Relaxed structures from a DFT study of interstitial H in amorphous In-Ga oxide (In:Ga = 3:1)

They can include metastable forms and reference structures, such as a clean host or a free molecule. Learned potentials proposed many of the starting structures, and made any amorphous part.

A periodic cell (Ga18HIn54O108, charge +1), relaxed in HSE06:
181
Lattice="13.3577 0 0 0 13.3577 0 0 0 13.3577" pbc="T T T"
O 8.756 2.201 0.076
In 8.252 6.763 0.134
In 0.994 8.682 0.129
Ga 11.641 10.336 0.075
O 2.186 13.343 0.077
In 13.272 4.638 0.236
O 0.106 10.524 0.303
O 11.63 8.53 0.474
O 8.249 8.774 0.545
O 11.612 5.924 0.569
O 2.754 10.18 0.732
O 6.336 6.204 0.795
O 11.721 3.149 0.886
Ga 11.535 13.223 0.902
O 10.675 11.561 1.007
O 3.58 2.482 1.059
In 10.097 4.493 1.054
Ga 4.327 9.306 1.265
In 1.325 1.621 1.416
In 1.375 11.818 1.387
O 6.536 3.079 1.55
O 13.246 13.346 1.462
In 6.544 11.943 1.583
O 1.335 4.531 1.712
O 4.909 13.161 1.723
In 2.649 6.144 1.875
O 1.144 7.678 1.861
O 9.398 6.33 2.034
In 8.217 1.955 2.051
O 4.066 7.728 2.165
O 10.498 0.595 2.27
Ga 4.862 3.137 2.263
In 11.436 7.205 2.264
Ga 8.377 9.072 2.291
O 5.477 10.299 2.253
O 7.833 0.003 2.489
O 9.508 3.415 2.766
O 4.385 4.863 2.777
In 5.732 6.589 2.779
O 8.033 10.789 2.814
O 2.227 0.37 2.937
In 11.442 2.366 2.85
In 9.709 12.072 2.91
O 0.137 2.319 3.195
O 9.878 8.576 3.264
O 0.877 10.858 3.272
O 12.107 5.42 3.434
O 7.144 8.107 3.394
In 1.083 8.776 3.534
In 4.206 0.24 3.61
In 0.594 4.343 3.69
O 4.952 2.188 3.887
O 11.197 11.083 3.909
O 1.954 5.962 3.996
O 12.497 8.107 3.969
In 8.819 6.902 4.159
In 6.306 10.237 4.165
Ga 7.423 0.148 4.33
O 7.601 1.996 4.42
O 7.626 5.259 4.371
Ga 12.917 11.476 4.405
O 5.89 12.515 4.466
In 1.276 1.06 4.677
O 10.723 2.34 4.817
O 2.101 3.156 4.843
In 3.489 4.847 4.765
O 12.888 13.247 4.815
O 4.924 6.609 4.88
O 4.405 9.993 4.923
O 8.915 12.657 4.924
In 9.001 3.617 4.96
In 10.966 9.285 4.999
In 12.343 6.345 5.309
O 2.006 8.671 5.283
Ga 6.119 2.677 5.441
O 3.231 13.251 5.518
O 10.452 7.226 5.59
In 11.208 0.644 5.751
In 3.933 8.15 5.841
O 7.534 10.166 5.816
O 12.77 10.327 5.92
H 5.513 0.387 6.04
O 4.943 4.024 5.969
O 13.14 4.487 5.963
In 6.416 5.671 6.17
In 3.884 11.363 6.274
O 10.149 4.683 6.401
Ga 8.849 11.472 6.398
O 5.932 1.115 6.525
O 7.844 7.202 6.463
O 7.431 3.714 6.561
O 10.047 10.061 6.694
O 1.126 1.222 6.811
In 1.468 3.339 6.865
In 0.929 9.292 6.941
O 10.449 12.605 6.982
O 2.524 5.178 7.062
O 13.338 7.288 7.053
Ga 7.203 8.866 7.088
O 5.365 8.876 7.257
In 11.712 3.788 7.394
In 9.536 6.367 7.444
O 2.229 10.838 7.43
In 3.175 0.737 7.499
O 11.351 1.748 7.548
Ga 1.597 6.565 7.745
O 2.756 7.975 7.719
O 4.864 12.497 7.691
In 11.558 10.995 7.849
O 5.288 6.166 7.917
O 7.879 12.116 7.903
O 3.146 2.678 8.011
Ga 6.713 0.218 8.079
In 4.303 4.374 8.087
O 13.188 12.319 8.225
O 8.153 1.453 8.26
O 0.125 3.155 8.488
In 9.764 0.299 8.675
In 13.064 1.003 8.687
In 7.744 3.444 8.767
O 10.319 7.693 8.776
O 7.858 9.049 8.765
O 12.927 9.592 8.765
Ga 1.42 11.674 8.855
O 11.788 5.235 9.042
In 4.546 8.007 8.981
O 5.724 3.312 9.062
In 12.329 7.431 9.135
O 8.87 5.144 9.16
O 2.631 13.043 9.224
O 10.04 11.51 9.447
O 0.928 6.472 9.476
Ga 8.35 10.666 9.576
In 4.766 11.824 9.682
O 5.924 0.36 9.77
O 11.406 0.376 9.872
O 4.148 9.87 9.895
In 0.361 4.459 10.031
In 8.9 7.802 10.332
O 6.729 11.185 10.406
O 0.486 1.257 10.641
O 4.179 6.867 10.648
O 1.168 11.164 10.615
In 10.399 4.787 10.681
Ga 13.045 10.072 10.675
In 5.429 2.242 10.764
O 7.663 2.764 10.923
O 10.507 2.75 10.948
O 2.197 4.545 10.931
O 9.016 0.057 11.122
O 12.478 8.364 11.055
Ga 10.797 12.525 11.106
O 8.812 9.684 11.159
In 2.106 0.16 11.276
In 2.195 6.613 11.379
O 10.321 6.691 11.543
O 3.528 1.781 11.598
O 12.452 4.263 11.631
O 11.677 10.975 11.649
O 3.913 12.194 11.63
In 7.04 12.901 11.566
Ga 9.131 1.837 11.678
O 7.212 7.356 11.651
O 2.011 8.659 11.736
In 12.401 2.106 11.934
In 3.425 10.133 11.851
O 5.263 4.103 12.097
In 5.26 6.325 12.332
In 7.056 9.586 12.286
O 11.335 0.409 12.544
O 6.087 1.114 12.517
Ga 11.888 7.211 12.472
In 3.041 3.64 12.615
O 0.391 6.618 12.651
In 7.088 3.525 12.935
O 8.746 4.853 12.872
O 5.051 9.119 12.887
O 0.928 2.736 13.069
O 7.139 11.531 13.092
O 3.277 5.808 13.19
In 4.225 0.611 13.336

A periodic cell (Ga18HIn54O108, charge -1), relaxed in r2SCAN:
181
Lattice="13.3577 0 0 0 13.3577 0 0 0 13.3577" pbc="T T T"
In 8.437 6.741 0.002
Ga 11.612 10.351 0.049
O 2.094 13.298 0.011
O 8.692 2.256 0.066
In 0.979 8.679 0.104
O 0.087 10.548 0.217
In 13.28 4.663 0.268
O 11.646 8.546 0.463
O 8.259 8.719 0.52
O 11.615 5.935 0.581
O 2.74 10.132 0.618
O 6.56 5.848 0.695
O 11.716 3.093 0.941
Ga 11.434 13.22 0.87
O 3.498 2.371 1.027
O 10.611 11.547 0.99
In 10.132 4.47 1.169
O 13.15 0.044 1.39
In 1.301 1.644 1.375
In 1.308 11.833 1.376
Ga 4.126 9.177 1.514
O 6.496 2.983 1.605
In 6.478 11.864 1.56
O 1.347 4.429 1.737
O 4.376 7.338 1.749
O 4.767 12.983 1.667
O 1.033 7.519 1.765
In 2.669 6.062 1.854
In 8.236 1.874 2.004
O 9.392 6.291 2.032
O 10.338 0.606 2.205
Ga 4.783 2.99 2.221
O 5.462 10.177 2.233
In 11.493 7.235 2.274
Ga 8.357 9.032 2.264
O 7.663 0.004 2.53
O 2.144 0.229 2.849
O 4.396 4.714 2.795
In 5.934 6.276 2.761
O 7.988 10.752 2.77
In 11.419 2.271 2.929
O 9.446 3.354 2.857
H 3.012 9.081 2.891
In 9.635 12.07 2.942
O 0.134 2.306 3.188
O 9.876 8.555 3.211
O 0.803 10.781 3.188
O 12.062 5.37 3.403
O 7.125 8.052 3.354
In 1.223 8.687 3.473
In 4.091 0.008 3.586
In 0.577 4.341 3.715
O 4.793 1.979 3.814
O 11.131 11.003 3.829
O 1.977 5.973 3.948
O 12.533 8.083 3.989
In 8.787 6.884 4.149
In 6.267 10.159 4.157
O 7.468 5.26 4.258
Ga 12.853 11.399 4.312
Ga 7.273 0.118 4.381
O 5.784 12.394 4.424
O 12.839 13.186 4.532
In 1.248 0.997 4.614
O 7.457 1.979 4.695
O 2.148 3.129 4.804
In 3.488 4.837 4.783
O 10.698 2.253 4.889
O 4.855 6.572 4.87
O 4.34 9.918 4.9
O 8.788 12.617 4.86
In 10.922 9.275 5.001
In 8.982 3.559 5.069
In 12.19 6.29 5.317
Ga 5.762 2.42 5.354
O 1.897 8.554 5.371
O 10.352 7.29 5.569
O 3.042 13.244 5.551
O 7.469 10.223 5.835
O 13.174 4.516 5.948
In 3.849 8.097 5.874
O 12.702 10.353 5.906
In 11.67 0.795 5.957
O 5.029 3.975 5.97
O 10.402 4.818 6.209
In 6.361 5.699 6.176
In 3.798 11.306 6.23
O 7.782 7.257 6.37
Ga 8.827 11.552 6.371
O 0.375 1.443 6.496
O 5.632 1.225 6.728
O 9.985 10.13 6.688
In 1.391 3.282 6.798
O 7.878 4.347 6.881
O 10.508 12.721 6.892
O 2.49 5.144 7.031
In 0.813 9.261 6.958
O 13.235 7.247 7.082
Ga 7.154 8.888 7.056
O 5.316 8.821 7.251
In 9.367 6.223 7.397
O 2.172 10.771 7.42
In 3.685 0.718 7.498
In 11.737 3.856 7.464
O 11.18 1.894 7.734
Ga 1.526 6.526 7.729
O 4.89 12.271 7.653
O 2.717 7.911 7.789
In 11.521 11.088 7.807
O 7.933 12.385 7.8
O 3.035 2.584 7.885
Ga 6.722 0.42 8.017
O 5.224 6.103 7.952
In 4.191 4.317 8.129
O 13.186 12.452 8.067
O 8.11 1.677 8.286
O 0.145 3.185 8.531
In 9.684 0.388 8.576
O 10.234 7.647 8.646
O 12.849 9.646 8.741
Ga 1.397 11.782 8.729
In 12.98 1.079 8.775
O 7.776 8.997 8.752
In 7.661 3.634 8.915
In 4.541 7.93 9.002
O 5.632 3.281 9.088
In 12.223 7.43 9.114
O 2.637 13.113 9.113
O 11.701 5.214 9.151
O 8.763 5.39 9.42
O 9.975 11.471 9.413
O 0.853 6.465 9.467
Ga 8.406 10.52 9.634
In 4.796 11.733 9.644
O 5.872 0.346 9.704
O 11.335 0.28 9.806
O 4.195 9.786 9.939
In 0.285 4.477 10.103
In 8.785 7.612 10.215
O 6.77 11.112 10.362
O 1.08 11.304 10.509
Ga 13.021 10.112 10.643
O 0.409 1.251 10.7
O 4.188 6.867 10.732
In 5.438 2.21 10.843
O 2.22 4.514 10.8
O 10.457 2.701 10.921
In 10.32 4.774 10.879
O 7.597 2.862 10.987
O 12.432 8.396 11.022
O 8.937 0.077 11.08
O 8.828 9.507 11.149
Ga 10.695 12.511 11.068
In 2.044 0.062 11.201
In 2.174 6.605 11.309
O 3.471 1.687 11.548
In 6.997 12.823 11.53
O 10.261 6.771 11.623
O 1.927 8.682 11.646
O 11.619 10.987 11.622
O 3.919 12.124 11.593
Ga 9.041 1.854 11.679
O 12.363 4.253 11.705
O 7.16 7.31 11.67
In 3.485 10.038 11.899
In 12.332 2.103 12.017
O 5.171 3.954 12.151
In 7.043 9.492 12.275
O 11.202 0.406 12.517
O 6.058 0.979 12.538
In 3.036 3.595 12.525
O 0.353 6.567 12.548
Ga 11.884 7.235 12.455
In 5.152 6.641 12.603
O 8.934 4.792 12.804
O 5.04 8.918 12.944
O 0.903 2.772 13.021
In 7.038 3.749 13.05
O 3.185 5.75 13.141
O 7.125 11.441 13.07
In 4.156 0.49 13.269

A periodic cell (Ga18HIn54O108, charge -1), relaxed in HSE06:
181
Lattice="13.3577 0 0 0 13.3577 0 0 0 13.3577" pbc="T T T"
O 8.674 2.228 0.045
Ga 11.598 10.32 0.035
In 8.373 6.716 0.074
In 1.019 8.684 0.061
O 0.078 10.512 0.163
In 13.284 4.653 0.264
O 11.611 8.527 0.469
O 8.274 8.702 0.542
O 11.634 5.921 0.601
O 2.769 10.179 0.627
O 6.463 5.946 0.717
O 11.714 3.08 0.922
Ga 11.442 13.195 0.868
O 3.524 2.384 1.034
O 10.627 11.527 0.99
In 10.145 4.461 1.162
In 1.285 11.802 1.32
O 13.165 0.009 1.369
In 1.297 1.601 1.369
In 6.462 11.854 1.542
O 6.516 2.998 1.586
O 1.336 4.502 1.729
O 4.76 12.975 1.658
In 2.643 6.109 1.844
O 1.137 7.65 1.788
O 4.205 7.523 1.912
Ga 3.893 9.344 1.879
In 8.246 1.876 1.976
O 9.402 6.269 2.045
O 10.364 0.58 2.205
Ga 4.811 3.037 2.211
In 11.43 7.217 2.276
Ga 8.312 9.021 2.287
O 5.449 10.191 2.289
O 7.665 0.014 2.495
In 5.797 6.436 2.711
O 2.149 0.256 2.847
O 9.473 3.32 2.819
O 4.413 4.762 2.778
O 7.962 10.752 2.76
In 11.416 2.26 2.922
In 9.622 12.057 2.916
H 2.895 9.486 3.131
O 0.719 10.794 3.142
O 0.129 2.321 3.158
O 9.83 8.54 3.229
O 12.076 5.365 3.417
O 7.118 7.992 3.351
In 1.093 8.726 3.518
In 4.092 0.055 3.568
In 0.59 4.354 3.704
O 4.814 2.006 3.795
O 11.088 10.986 3.826
O 1.986 5.973 3.954
O 12.477 8.059 3.976
In 8.78 6.859 4.158
In 6.259 10.294 4.21
Ga 7.296 0.148 4.348
Ga 12.797 11.415 4.292
O 7.633 5.163 4.381
O 5.789 12.459 4.396
O 12.823 13.194 4.526
In 1.229 1.011 4.584
O 7.466 1.978 4.733
O 2.151 3.155 4.779
In 3.502 4.844 4.762
O 8.77 12.59 4.816
O 10.695 2.255 4.883
O 4.881 6.571 4.867
In 10.887 9.261 4.996
O 4.369 9.949 4.972
In 9.002 3.573 5.079
In 12.153 6.25 5.33
O 1.918 8.627 5.349
Ga 5.761 2.399 5.36
O 3.025 13.253 5.523
O 10.353 7.278 5.567
O 5.055 3.977 5.934
In 3.866 8.101 5.864
O 7.468 10.222 5.851
O 12.684 10.331 5.865
In 11.69 0.817 5.962
O 13.189 4.523 5.966
O 10.433 4.808 6.243
In 6.402 5.682 6.17
In 3.634 11.313 6.218
O 0.38 1.47 6.442
O 7.804 7.248 6.366
Ga 8.816 11.574 6.353
O 5.61 1.215 6.745
O 9.973 10.15 6.663
In 1.41 3.279 6.778
In 0.767 9.236 6.941
O 10.495 12.741 6.851
O 7.91 4.374 6.97
O 2.506 5.128 7.037
O 13.257 7.238 7.089
Ga 7.175 8.866 7.058
O 5.35 8.748 7.245
In 9.358 6.188 7.406
O 2.067 10.763 7.431
In 3.657 0.697 7.511
In 11.778 3.845 7.472
O 11.215 1.896 7.737
Ga 1.547 6.51 7.731
O 2.739 7.89 7.742
O 4.732 12.226 7.663
O 7.922 12.458 7.74
O 3.07 2.587 7.825
In 11.494 11.097 7.769
O 5.258 6.059 7.929
Ga 6.749 0.501 8.03
O 13.11 12.481 8.032
In 4.242 4.285 8.068
O 8.143 1.71 8.335
In 9.691 0.383 8.535
O 0.189 3.153 8.532
O 10.262 7.582 8.652
O 7.828 8.965 8.744
O 12.784 9.644 8.715
Ga 1.311 11.808 8.717
In 12.976 1.076 8.821
In 7.657 3.657 8.962
In 4.544 7.883 8.972
O 5.638 3.26 9.103
In 12.246 7.404 9.129
O 2.435 13.232 9.057
O 11.755 5.183 9.154
O 9.969 11.477 9.377
O 8.806 5.365 9.462
O 0.885 6.437 9.471
Ga 8.457 10.467 9.634
In 4.878 11.646 9.616
O 5.868 0.317 9.681
O 11.297 0.297 9.803
O 4.247 9.728 9.918
In 0.316 4.447 10.095
In 8.837 7.558 10.233
O 6.836 11.111 10.337
O 0.995 11.314 10.476
Ga 12.945 10.133 10.604
O 0.376 1.237 10.748
O 4.195 6.76 10.651
In 5.428 2.174 10.837
O 2.182 4.5 10.909
In 10.379 4.762 10.863
O 10.477 2.713 10.984
O 7.595 2.841 10.994
O 12.494 8.392 11.024
O 8.937 0.062 11.117
O 8.87 9.462 11.144
Ga 10.687 12.532 11.074
In 2.047 0.062 11.178
In 2.206 6.577 11.335
O 3.902 12.08 11.502
In 7.009 12.799 11.525
O 3.467 1.677 11.559
O 10.347 6.721 11.591
O 11.559 10.975 11.614
Ga 9.046 1.844 11.668
O 12.41 4.249 11.705
O 7.247 7.234 11.66
O 2.066 8.634 11.689
In 3.606 9.993 11.917
In 12.339 2.11 12.071
O 5.187 3.896 12.15
In 7.112 9.466 12.268
O 11.224 0.396 12.524
O 6.035 0.929 12.51
In 5.191 6.691 12.496
Ga 11.909 7.229 12.47
In 3.074 3.597 12.567
O 0.384 6.602 12.601
O 5.172 8.859 12.758
O 8.896 4.799 12.861
In 7.045 3.717 13.025
O 0.912 2.76 13.069
O 7.107 11.42 13.062
O 3.267 5.781 13.163
In 4.148 0.497 13.271
O 2.109 13.274 13.349

A periodic cell (Ga18HIn54O108, charge -1), relaxed in r2SCAN:
181
Lattice="13.3577 0 0 0 13.3577 0 0 0 13.3577" pbc="T T T"
Ga 11.665 10.368 0.05
O 2.169 13.321 0.017
O 8.727 2.279 0.11
In 8.334 6.757 0.075
In 1.006 8.724 0.12
In 13.263 4.659 0.238
O 0.144 10.59 0.217
O 11.59 5.929 0.536
O 11.703 8.555 0.465
O 8.259 8.759 0.544
O 6.427 6.028 0.736
O 2.803 10.093 0.694
O 11.721 3.112 0.894
Ga 11.467 13.224 0.882
O 3.536 2.462 1.033
O 10.648 11.546 0.987
In 10.081 4.422 1.056
Ga 4.348 9.178 1.266
O 13.197 0.032 1.365
In 1.303 1.661 1.373
In 1.369 11.865 1.385
O 6.468 3.062 1.581
In 6.51 11.867 1.637
O 1.335 4.515 1.727
O 4.882 13.111 1.696
In 2.691 6.094 1.849
O 1.15 7.604 1.781
O 9.373 6.251 2.001
In 8.152 1.916 2.074
O 10.408 0.588 2.236
In 11.401 7.199 2.24
O 4.154 7.598 2.177
O 5.538 10.13 2.231
Ga 4.784 3.036 2.318
Ga 8.319 9.049 2.311
O 7.758 13.336 2.52
O 2.154 0.343 2.83
O 9.465 3.368 2.816
O 4.326 4.792 2.81
In 5.845 6.378 2.806
O 8.011 10.758 2.828
In 11.411 2.302 2.895
In 9.668 12.065 2.951
O 0.118 2.337 3.166
O 9.864 8.508 3.235
O 0.868 10.708 3.171
O 12.042 5.396 3.404
O 7.146 8.008 3.373
In 4.105 0.049 3.615
In 1.141 8.528 3.563
In 0.548 4.365 3.686
O 11.184 10.978 3.816
H 2.47 11.12 3.8
O 4.88 2.041 3.89
O 1.856 6.111 4.007
O 12.497 8.068 3.968
O 3.416 11.334 3.959
In 8.792 6.835 4.166
O 7.466 5.246 4.266
In 6.103 10.116 4.27
Ga 12.91 11.373 4.299
Ga 7.313 0.074 4.378
O 5.838 12.364 4.441
O 7.515 1.93 4.503
In 1.274 1.056 4.624
O 12.915 13.154 4.553
O 2.077 3.241 4.796
In 3.414 4.951 4.826
O 10.746 2.281 4.877
O 4.876 6.586 4.902
O 8.846 12.618 4.904
In 8.971 3.498 5.014
In 10.935 9.265 4.994
O 2.196 8.982 5.192
In 12.276 6.333 5.302
Ga 5.989 2.562 5.488
O 3.03 0.137 5.633
O 10.412 7.243 5.601
In 4.146 8.38 5.695
O 7.621 10.113 5.761
In 11.678 0.785 5.923
O 12.789 10.312 5.884
O 4.887 3.989 5.971
O 13.092 4.54 5.984
In 3.779 11.422 6.029
In 6.367 5.628 6.175
O 10.141 4.713 6.346
O 7.835 7.151 6.444
Ga 8.886 11.478 6.357
O 0.333 1.494 6.488
O 7.438 3.755 6.576
O 5.746 1.206 6.707
O 10.084 10.088 6.712
In 1.371 3.307 6.813
In 1 9.318 6.902
O 10.567 12.682 6.892
O 2.48 5.152 7.021
O 0.011 7.342 6.991
Ga 7.284 8.858 7.059
O 5.461 8.848 7.299
In 11.673 3.846 7.449
O 2.267 10.873 7.392
In 3.778 0.806 7.497
In 9.515 6.351 7.469
O 2.798 7.982 7.597
O 4.94 12.267 7.557
O 11.179 1.867 7.729
Ga 1.618 6.591 7.684
In 11.621 11.067 7.799
O 7.949 12.145 7.872
Ga 6.726 0.229 7.977
O 2.998 2.619 7.962
O 5.272 6.089 7.959
In 4.209 4.322 8.093
O 13.242 12.468 8.099
O 8.135 1.47 8.272
O 0.112 3.209 8.533
In 9.78 0.331 8.595
O 10.344 7.742 8.725
O 7.926 9.054 8.743
O 12.98 9.663 8.746
Ga 1.479 11.831 8.731
In 13.009 1.101 8.767
In 7.697 3.452 8.759
In 4.551 7.943 8.93
O 5.654 3.264 9.041
O 11.749 5.298 9.085
In 12.352 7.501 9.098
O 2.759 13.125 9.132
O 8.841 5.167 9.19
O 0.943 6.526 9.425
O 10.063 11.526 9.415
Ga 8.377 10.694 9.538
In 4.749 11.729 9.566
O 5.857 0.319 9.671
O 11.39 0.354 9.887
O 4.151 9.784 9.898
In 0.311 4.533 10.06
In 8.939 7.852 10.3
O 6.72 11.129 10.344
O 1.177 11.33 10.516
O 4.163 6.858 10.634
O 0.482 1.269 10.686
Ga 13.117 10.135 10.658
In 5.445 2.212 10.772
In 10.313 4.791 10.778
O 7.623 2.792 10.938
O 2.2 4.568 10.87
O 10.456 2.728 10.965
O 12.476 8.425 11.029
O 8.943 0.033 11.144
Ga 10.732 12.511 11.092
In 2.118 0.094 11.21
O 8.846 9.737 11.156
In 2.185 6.654 11.34
In 6.949 12.839 11.525
O 3.519 1.754 11.572
O 12.383 4.279 11.649
O 10.302 6.765 11.568
O 7.24 7.371 11.617
O 1.921 8.735 11.644
O 11.699 11.004 11.625
O 3.967 12.143 11.588
Ga 9.067 1.818 11.705
In 3.477 10.088 11.859
In 12.354 2.105 11.963
O 5.225 4.11 12.071
In 7.067 9.551 12.265
In 5.251 6.419 12.351
Ga 11.908 7.244 12.443
O 11.219 0.429 12.535
O 6.089 1.084 12.509
In 3.05 3.639 12.557
O 0.385 6.606 12.589
O 8.827 4.843 12.759
O 5.054 8.891 12.869
O 0.921 2.793 13.026
In 7.046 3.632 12.983
O 6.992 11.475 13.079
O 3.262 5.833 13.155
In 4.213 0.577 13.32

A periodic cell (Ga18HIn54O108, charge -1), relaxed in HSE06:
181
Lattice="13.3577 0 0 0 13.3577 0 0 0 13.3577" pbc="T T T"
Ga 11.646 10.36 0.033
O 8.707 2.182 0.076
In 1.052 8.76 0.109
In 8.267 6.712 0.191
O 0.122 10.582 0.172
In 13.305 4.695 0.264
O 11.674 8.563 0.465
O 11.647 5.947 0.593
O 8.21 8.709 0.609
O 2.795 10.183 0.68
O 6.347 6.059 0.795
O 11.748 3.102 0.888
Ga 11.465 13.232 0.853
O 3.567 2.462 1.006
O 10.662 11.562 0.963
In 10.161 4.472 1.133
O 13.206 0.037 1.299
Ga 4.336 9.296 1.276
In 1.352 11.852 1.322
In 1.29 1.652 1.367
O 6.507 3.035 1.586
In 6.556 11.866 1.614
O 4.858 13.013 1.628
O 1.342 4.548 1.757
In 2.66 6.137 1.832
O 1.145 7.658 1.777
In 8.238 1.931 2.038
O 9.416 6.257 2.052
O 10.439 0.59 2.232
O 4.061 7.7 2.153
Ga 4.804 3.089 2.252
In 11.409 7.236 2.263
O 5.564 10.152 2.302
Ga 8.267 9.073 2.366
O 7.722 0.056 2.508
O 2.141 0.337 2.781
O 9.517 3.345 2.814
O 4.353 4.823 2.803
In 5.708 6.537 2.758
O 8.054 10.817 2.755
In 11.43 2.301 2.928
In 9.712 12.061 2.927
O 0.877 10.696 3.146
O 0.135 2.356 3.167
O 9.838 8.537 3.229
O 12.066 5.353 3.413
O 7.151 7.928 3.366
In 4.073 13.328 3.533
In 1.122 8.48 3.603
In 0.593 4.398 3.72
H 2.426 11.08 3.689
O 4.8 1.983 3.766
O 11.205 10.945 3.762
O 3.355 11.312 3.933
O 1.928 6.152 3.982
O 12.483 8.017 3.985
In 8.8 6.832 4.154
Ga 12.91 11.35 4.271
Ga 7.35 0.123 4.355
O 7.709 5.113 4.445
In 5.9 10.27 4.393
O 5.835 12.463 4.405
O 12.923 13.13 4.545
In 1.264 1.049 4.575
O 7.473 1.976 4.721
O 2.162 3.284 4.762
In 3.469 4.978 4.824
O 8.874 12.641 4.818
O 10.719 2.251 4.9
O 4.911 6.597 4.899
In 10.907 9.262 4.977
In 9.03 3.551 5.132
O 2.163 9.01 5.228
Ga 5.741 2.386 5.318
In 12.126 6.223 5.337
O 2.982 0.127 5.578
O 10.364 7.285 5.577
In 4.117 8.357 5.753
O 7.492 10.244 5.805
In 11.734 0.785 5.939
O 5.077 3.992 5.904
O 12.737 10.29 5.853
O 13.224 4.555 5.986
In 3.477 11.38 6.017
In 6.451 5.67 6.177
O 10.473 4.812 6.264
Ga 8.825 11.566 6.314
O 0.359 1.539 6.399
O 7.839 7.248 6.375
O 9.995 10.146 6.64
O 5.627 1.257 6.758
In 1.45 3.286 6.781
O 10.549 12.718 6.845
In 0.877 9.25 6.902
O 7.966 4.395 7.028
O 2.557 5.144 6.999
O 13.355 7.286 7.012
Ga 7.289 8.899 7.046
O 5.467 8.804 7.308
In 9.389 6.201 7.42
O 2.079 10.818 7.426
In 3.674 0.715 7.514
In 11.822 3.818 7.46
O 4.636 12.174 7.539
O 2.813 7.934 7.592
O 11.247 1.878 7.731
Ga 1.626 6.547 7.677
O 7.954 12.496 7.695
In 11.526 11.07 7.751
O 3.098 2.62 7.864
O 5.308 6.056 7.939
Ga 6.8 0.55 7.997
In 4.299 4.281 8.025
O 13.107 12.49 8.056
O 8.197 1.73 8.339
In 9.727 0.369 8.501
O 0.229 3.146 8.541
O 10.308 7.575 8.673
O 7.925 8.958 8.748
O 12.829 9.64 8.7
Ga 1.326 11.845 8.719
In 12.992 1.08 8.85
In 4.571 7.865 8.922
In 7.724 3.664 8.996
O 2.373 13.327 9.038
O 5.696 3.314 9.117
O 11.812 5.196 9.127
In 12.304 7.435 9.086
O 0.949 6.481 9.417
O 9.998 11.466 9.384
O 8.833 5.393 9.512
In 4.934 11.592 9.47
O 5.855 0.317 9.607
Ga 8.492 10.458 9.668
O 11.288 0.331 9.824
O 4.3 9.694 9.905
In 0.36 4.483 10.065
In 8.864 7.555 10.275
O 6.854 11.128 10.287
O 1.059 11.288 10.47
O 4.179 6.798 10.637
Ga 12.986 10.131 10.588
O 0.389 1.244 10.784
In 5.438 2.172 10.771
In 10.45 4.789 10.837
O 2.212 4.558 10.907
O 10.494 2.749 11.022
O 7.636 2.785 10.998
O 12.515 8.394 11.003
O 8.931 0.023 11.143
Ga 10.695 12.527 11.068
In 2.108 0.11 11.162
O 8.842 9.453 11.198
In 2.199 6.636 11.342
O 3.924 12.112 11.355
In 6.972 12.798 11.507
O 3.515 1.753 11.555
O 10.375 6.72 11.6
O 11.605 10.987 11.602
Ga 9.113 1.79 11.695
O 12.462 4.278 11.685
O 7.183 7.254 11.703
O 2.036 8.691 11.693
In 3.526 10.093 11.802
In 12.356 2.142 12.082
O 5.261 4.059 12.114
In 5.262 6.292 12.328
In 7.085 9.459 12.33
O 11.196 0.442 12.515
O 6.053 1.007 12.458
Ga 11.936 7.262 12.463
In 3.055 3.625 12.564
O 0.414 6.632 12.611
O 8.821 4.823 12.914
O 5.062 9.026 12.905
In 7.093 3.574 12.993
O 0.961 2.817 13.07
O 7.014 11.433 13.052
O 3.277 5.794 13.17
In 4.197 0.591 13.315
O 2.19 13.298 13.316
